Relaxed structures from a DFT study of the reaction SiCl2* → SiCl* + Cl* (decomposition of an adsorbed fragment; the group's Cl moves to a surface Ge atom that is bonded to its site) bridging neighbouring atoms of two dimers in one row (Ge and Ge) on otherwise clean Ge(001)-2×1

They can include metastable forms and reference structures, such as a clean host or a free molecule. Learned potentials proposed many of the starting structures, and made any amorphous part.

A slab (Cl2Ge112H32Si), relaxed in r2SCAN+rVV10 with the first 64 atoms held:
147
Lattice="16.001 0 0 0 16.001 0 0 0 25" pbc="T T F"
H 2 0.829 6
H 6 0.829 6
H 10.001 0.829 6
H 14.001 0.829 6
H 2 3.171 6
H 6 3.171 6
H 10.001 3.171 6
H 14.001 3.171 6
H 2 4.829 6
H 6 4.829 6
H 10.001 4.829 6
H 14.001 4.829 6
H 2 7.171 6
H 6 7.171 6
H 10.001 7.171 6
H 14.001 7.171 6
H 2 8.83 6
H 6 8.83 6
H 10.001 8.83 6
H 14.001 8.83 6
H 2 11.172 6
H 6 11.172 6
H 10.001 11.172 6
H 14.001 11.172 6
H 2 12.83 6
H 6 12.83 6
H 10.001 12.83 6
H 14.001 12.83 6
H 2 15.172 6
H 6 15.172 6
H 10.001 15.172 6
H 14.001 15.172 6
Ge 2 2 7
Ge 6 2 7
Ge 10.001 2 7
Ge 14.001 2 7
Ge 2 6 7
Ge 6 6 7
Ge 10.001 6 7
Ge 14.001 6 7
Ge 2 10.001 7
Ge 6 10.001 7
Ge 10.001 10.001 7
Ge 14.001 10.001 7
Ge 2 14.001 7
Ge 6 14.001 7
Ge 10.001 14.001 7
Ge 14.001 14.001 7
Ge 0 2 8.414
Ge 4 2 8.414
Ge 8.001 2 8.414
Ge 12.001 2 8.414
Ge 0 6 8.414
Ge 4 6 8.414
Ge 8.001 6 8.414
Ge 12.001 6 8.414
Ge 0 10.001 8.414
Ge 4 10.001 8.414
Ge 8.001 10.001 8.414
Ge 12.001 10.001 8.414
Ge 0 14.001 8.414
Ge 4 14.001 8.414
Ge 8.001 14.001 8.414
Ge 12.001 14.001 8.414
Ge 4.058 -0.001 9.826
Ge 7.983 0.002 9.827
Ge 15.98 0 9.828
Ge 4.018 4.002 9.832
Ge 7.941 4.002 9.833
Ge 11.997 4.003 9.834
Ge 15.936 3.999 9.822
Ge 4.059 7.996 9.819
Ge 7.981 7.997 9.819
Ge 12.065 7.991 9.812
Ge 15.994 7.998 9.82
Ge 4.013 12.004 9.821
Ge 7.952 12.002 9.822
Ge 12.035 12.012 9.81
Ge 15.949 12.004 9.82
Ge 12.046 15.997 9.836
Ge 1.965 3.997 11.144
Ge 2.032 7.998 11.146
Ge 10.032 7.973 11.121
Ge 1.974 11.998 11.148
Ge 9.998 12.031 11.123
Ge 2.027 15.998 11.148
Ge 9.96 4.019 11.183
Ge 10.009 15.993 11.171
Ge 6.029 0.004 11.334
Ge 5.978 4.009 11.348
Ge 13.964 3.992 11.324
Ge 6.021 7.988 11.322
Ge 14.033 7.995 11.312
Ge 5.975 12.003 11.314
Ge 13.985 12.018 11.32
Ge 14.02 15.997 11.336
Ge 10.111 9.998 12.415
Ge 1.994 1.998 12.536
Ge 1.989 5.996 12.533
Ge 2.021 9.997 12.536
Ge 1.992 13.997 12.539
Ge 9.992 2.001 12.554
Ge 9.933 6.031 12.581
Ge 10.006 13.992 12.564
Ge 14.053 10.001 12.749
Ge 5.994 2.001 12.802
Ge 13.994 1.999 12.796
Ge 6.002 6.01 12.826
Ge 14.007 5.997 12.774
Ge 5.982 10.001 12.754
Ge 5.975 13.995 12.79
Ge 13.987 14.005 12.808
Ge 8.176 10.013 13.863
Ge 11.958 9.973 14.026
Ge 3.904 1.869 14.135
Ge 11.91 1.853 14.148
Ge 0.082 2.122 14.131
Ge 8.078 2.145 14.149
Ge 0.077 5.861 14.13
Ge 11.912 6.044 14.1
Ge 3.897 6.13 14.13
Ge 3.924 9.864 14.14
Ge 0.104 10.13 14.123
Ge 0.08 13.86 14.136
Ge 3.9 14.126 14.137
Ge 11.885 14.121 14.132
Ge 8.076 5.938 14.209
Ge 8.055 13.944 14.15
Ge 3.003 4 14.919
Ge 10.965 3.961 14.942
Ge 0.977 7.992 14.905
Ge 3.018 11.99 14.927
Ge 0.98 15.991 14.918
Ge 9.027 0.04 14.977
Ge 11.286 11.998 15.22
Ge 11.216 8.047 15.354
Ge 8.697 8.099 15.352
Ge 8.784 11.888 15.375
Ge 3.371 -0.001 15.75
Ge 0.611 3.992 15.747
Ge 3.361 7.995 15.748
Ge 8.59 4.017 15.772
Ge 0.619 11.991 15.757
Ge 11.42 15.983 15.771
Si 8.163 10.006 16.888
Cl 6.078 10.099 17.091
Cl 12.06 11.905 17.274
